Relaxed point defects in Hf3Ge2 (P4/mbm)

Each is one defect in a periodic cell, named by the atoms that it adds and removes. Nearby atoms may have rearranged, and its site needn't be the most stable one. Unless it was free, the lattice is the bulk crystal's, which may come from another functional.

Cd in place of one Ge atom (CdGe23Hf36), relaxed in r2SCAN:
60
Lattice="7.1151 7.1151 0 -7.1151 7.1151 0 0 0 11.1098" pbc="T T T"
Ge 0.93 2.627 0
Hf -3.556 3.573 0
Ge -0.931 4.487 0
Ge -4.494 6.179 0
Cd 2.637 6.195 0
Hf -7.099 7.116 0
Hf -0.054 7.132 0
Ge -2.637 8.035 0
Ge 4.492 8.05 0
Ge 0.932 9.74 0
Hf -3.541 10.618 0
Ge -0.933 11.605 0
Hf -2.352 5.9 1.849
Hf -4.772 8.32 1.849
Hf -1.216 2.342 1.853
Hf 1.16 4.717 1.879
Hf 4.842 5.906 1.889
Hf 2.349 8.399 1.889
Hf -1.208 9.464 1.855
Hf 1.212 11.884 1.853
Ge 0.931 2.618 3.715
Hf -3.559 3.56 3.719
Ge -0.94 4.488 3.715
Ge -4.487 6.186 3.703
Ge 2.627 6.185 3.657
Hf -7.112 7.114 3.719
Hf -0.005 7.115 3.704
Ge -2.629 8.044 3.696
Ge 4.492 8.049 3.714
Ge 0.924 9.752 3.725
Hf -3.557 10.668 3.704
Ge -0.921 11.596 3.725
Hf -1.205 2.353 5.555
Hf 1.222 4.779 5.555
Hf -2.351 5.916 5.555
Hf 4.754 5.907 5.555
Hf -4.756 8.322 5.555
Hf 2.35 8.312 5.555
Hf -1.223 9.449 5.555
Hf 1.219 11.892 5.555
Ge 0.931 2.618 7.395
Hf -3.559 3.56 7.391
Ge -0.94 4.488 7.395
Ge -4.487 6.186 7.407
Hf -7.112 7.114 7.391
Hf -0.005 7.115 7.405
Ge -2.629 8.044 7.413
Ge 4.492 8.049 7.396
Ge 0.924 9.752 7.384
Hf -3.557 10.668 7.405
Ge -0.921 11.596 7.384
Ge 2.627 6.185 7.452
Hf 1.16 4.717 9.23
Hf 4.842 5.906 9.221
Hf 2.349 8.399 9.221
Hf -1.216 2.342 9.257
Hf -2.352 5.9 9.261
Hf -4.772 8.32 9.261
Hf -1.208 9.464 9.255
Hf 1.212 11.884 9.257
